Relaxed structures from a DFT study of InMe3 adsorbed on amorphous HfO2 with 6.7 F per nm²

They can include metastable forms and reference structures, such as a clean host or a free molecule. Learned potentials proposed many of the starting structures, and made any amorphous part.

A slab (C3F8H15Hf28InO55), relaxed in r2SCAN+rVV10 with the first 49 atoms held:
110
Lattice="11.0452 0 0 -0.3012 10.8186 0 0 0 34" pbc="T T F"
H 3.936 6.808 5
O 4.146 7.473 5.655
H 0.503 1.544 6.021
H 2.618 3.776 6.006
O 1.034 0.885 6.479
O 1.971 3.436 6.627
H 6.892 8.544 6.691
O 1.544 9.102 6.869
O 9.528 8.735 7.066
Hf 3.057 7.979 7.209
H 4.377 10.627 7.22
O 2.018 6.307 7.3
O 4.565 9.685 7.311
O 6.901 8.257 7.61
Hf -0.088 9.996 7.559
O 10.165 4.413 7.75
Hf 2.333 1.742 7.914
O 4.261 1.958 7.916
Hf 1.026 4.792 7.981
H 6.879 6.044 7.958
O 9.872 0.572 8.287
O 6.962 5.309 8.578
O 7.571 2.533 8.751
Hf 8.725 8.243 8.782
O 1.72 0.124 8.932
Hf 5.617 9.168 9.042
O 1.548 3.061 9.13
Hf 8.717 4.309 9.109
O 3.958 7.954 9.117
Hf 5.618 2.347 9.356
O 9.403 6.454 9.389
O 10.53 9.066 9.431
O 5.564 0.263 9.567
Hf 8.797 1.012 9.78
O 7.66 9.826 9.836
O 0.983 5.385 9.872
O 5.046 4.194 9.951
O 6.887 7.56 9.973
O 9.74 2.813 10.215
Hf 6.206 5.764 10.69
O 1.466 8.172 10.661
Hf 0.733 10.249 10.7
Hf -0.152 6.857 10.828
Hf 0.517 3.438 10.92
O 7.726 4.499 10.956
O 4.279 2.079 11.061
O 6.846 1.814 11.203
Hf 3.387 7.977 11.179
O 5.192 9.052 11.168
O 9.962 0.186 11.259
O 0.993 1.502 11.348
O 4.183 6.152 11.361
O 10.29 5.044 11.611
O 2.796 10.208 11.596
Hf 5.144 0.311 11.671
Hf 7.385 8.712 11.732
Hf 4.029 3.964 11.801
O 9.413 8.125 11.796
O 2.044 4.125 12.182
O 6.876 6.839 12.383
O 6.672 10.443 12.524
Hf 7.384 3.17 12.619
O 5.775 4.382 12.636
O 0.43 9.901 12.713
O 0.391 6.862 12.925
Hf 10.757 1.081 12.988
O -0.033 3.157 13.241
O 2.957 8.107 13.228
O 8.827 1.798 13.307
O 3.787 2.795 13.547
O 4.439 0.179 13.628
Hf 10.28 5.129 13.593
Hf 10.135 8.614 13.748
Hf 2.222 10.115 13.733
O 8.29 4.745 13.774
O 7.905 8.684 13.887
O 1.552 1.199 14.031
O 6.457 1.866 14.123
Hf 1.915 3.335 14.124
Hf 7.88 0.186 14.174
Hf 7.5 6.629 14.247
O 9.585 10.523 14.334
O 3.285 5.262 14.389
Hf 1.875 6.87 14.392
O 9.492 6.829 14.615
F 5.456 7.19 14.645
O 0.826 5.038 14.844
O 0.939 8.635 14.857
Hf 4.65 1.711 14.964
F 5.239 3.761 15.55
F 2.942 10.714 15.677
Hf 4.609 5.656 15.772
F 2.857 2.706 15.876
F 6.775 10.667 15.907
F 6.764 5.769 15.987
F 3.118 7.167 16.055
H 5.293 8.645 16.596
H 6.184 1.937 16.779
C 5.305 1.635 17.368
F 4.17 5.294 17.587
H 4.787 2.537 17.7
C 5.079 8.809 17.652
In 3.78 10.518 17.763
H 4.615 7.932 18.101
H 6.017 9.036 18.158
H 1.987 1.285 18.307
H 5.842 1.257 18.251
H 1.24 10.434 18.726
C 2.325 0.369 18.79
H 2.531 0.572 19.84

The free adsorbate (C3H9In), relaxed in r2SCAN+rVV10:
13
C3H9In
In -0.005 -0.002 -0.004
C 2.093 0.075 0.54
H 2.265 0.854 1.285
H 2.688 0.328 -0.34
H 2.448 -0.877 0.934
C -1.046 -1.905 -0.031
H -2.097 -1.792 -0.292
H -0.975 -2.383 0.947
H -0.575 -2.573 -0.755
C -1.052 1.828 -0.513
H -1.646 2.153 0.345
H -0.361 2.63 -0.771
H -1.737 1.665 -1.345
